Relaxed crystal structures

LiB3 (P4/mbm), relaxed in r2SCAN:
{"group": "P4/mbm", "cell": {"a": 5.96, "c": 4.145}, "sites": [["Li", "4g", 0.1807, 0.6807, 0], ["B", "4e", 0, 0, 0.2062], ["B", "8j", 0.1331, 0.1634, 0.5]]}

Li3Ni2Si2 (R-3m), relaxed in r2SCAN:
{"group": "R-3m", "cell": {"a": 3.959, "c": 18.2}, "sites": [["Li", "3a", 0, 0, 0], ["Li", "6c", 0, 0, 0.1432], ["Ni", "6c", 0, 0, 0.2842], ["Si", "6c", 0, 0, 0.4105]]}

Li3Co2Si2 (R-3m), relaxed in r2SCAN:
{"group": "R-3m", "cell": {"a": 3.893, "c": 18.799}, "sites": [["Li", "3a", 0, 0, 0], ["Li", "6c", 0, 0, 0.1398], ["Co", "6c", 0, 0, 0.2854], ["Si", "6c", 0, 0, 0.4059]]}

Li5Ni3Si4 (P-3m1), relaxed in r2SCAN:
{"group": "P-3m1", "cell": {"a": 3.933, "c": 10.393}, "sites": [["Li", "1a", 0, 0, 0], ["Ni", "2d", "1/3", "2/3", 0.0851], ["Si", "2d", "1/3", "2/3", 0.8613], ["Li", "2c", 0, 0, 0.2475], ["Li", "2d", "1/3", "2/3", 0.3207], ["Si", "2d", "1/3", "2/3", 0.5748], ["Ni", "1b", 0, 0, 0.5]]}

Li5CoNi2Si4 (P-3m1), relaxed in r2SCAN:
{"group": "P-3m1", "cell": {"a": 3.914, "c": 10.45}, "sites": [["Li", "1a", 0, 0, 0], ["Ni", "2d", "1/3", "2/3", 0.0831], ["Si", "2d", "1/3", "2/3", 0.8621], ["Li", "2c", 0, 0, 0.2497], ["Li", "2d", "1/3", "2/3", 0.3219], ["Si", "2d", "1/3", "2/3", 0.5671], ["Co", "1b", 0, 0, 0.5]]}

Li5CoNi2Si4 (P-3m1), relaxed in PBEsol:
{"group": "P-3m1", "cell": {"a": 3.907, "c": 10.306}, "sites": [["Li", "1a", 0, 0, 0], ["Ni", "2d", "1/3", "2/3", 0.0836], ["Si", "2d", "1/3", "2/3", 0.8596], ["Li", "2c", 0, 0, 0.2504], ["Li", "2d", "1/3", "2/3", 0.3229], ["Si", "2d", "1/3", "2/3", 0.5702], ["Co", "1b", 0, 0, 0.5]]}

LiSi (I41/a), relaxed in PBEsol:
{"group": "I4_1/a", "origin": 2, "cell": {"a": 9.286, "c": 5.685}, "sites": [["Li", "16f", 0.0807, 0.8863, 0.0564], ["Si", "16f", 0.1103, 0.9523, 0.5952]]}

Li5CoNi2Si4 (P-3m1), relaxed in r2SCAN:
{"group": "P-3m1", "cell": {"a": 3.978, "c": 10.445}, "sites": [["Co", "1a", 0, 0, 0], ["Si", "2d", "1/3", "2/3", 0.0659], ["Li", "2d", "1/3", "2/3", 0.8324], ["Si", "2c", 0, 0, 0.2595], ["Ni", "2d", "1/3", "2/3", 0.2825], ["Li", "2d", "1/3", "2/3", 0.6027], ["Li", "1b", 0, 0, 0.5]]}

Li5CoNi2Si4 (P-3m1), relaxed in r2SCAN:
{"group": "P-3m1", "cell": {"a": 3.935, "c": 10.239}, "sites": [["Li", "1a", 0, 0, 0], ["Ni", "2d", "1/3", "2/3", 0.1384], ["Si", "2d", "1/3", "2/3", 0.9097], ["Li", "2c", 0, 0, 0.2504], ["Li", "2d", "1/3", "2/3", 0.6697], ["Si", "2d", "1/3", "2/3", 0.423], ["Co", "1b", 0, 0, 0.5]]}

Li3Ni2Si2 (R-3m), no spin, relaxed in r2SCAN:
{"group": "R-3m", "cell": {"a": 3.968, "c": 20.418}, "sites": [["Li", "3a", 0, 0, 0], ["Li", "6c", 0, 0, 0.1292], ["Si", "6c", 0, 0, 0.2688], ["Ni", "6c", 0, 0, 0.3808]]}
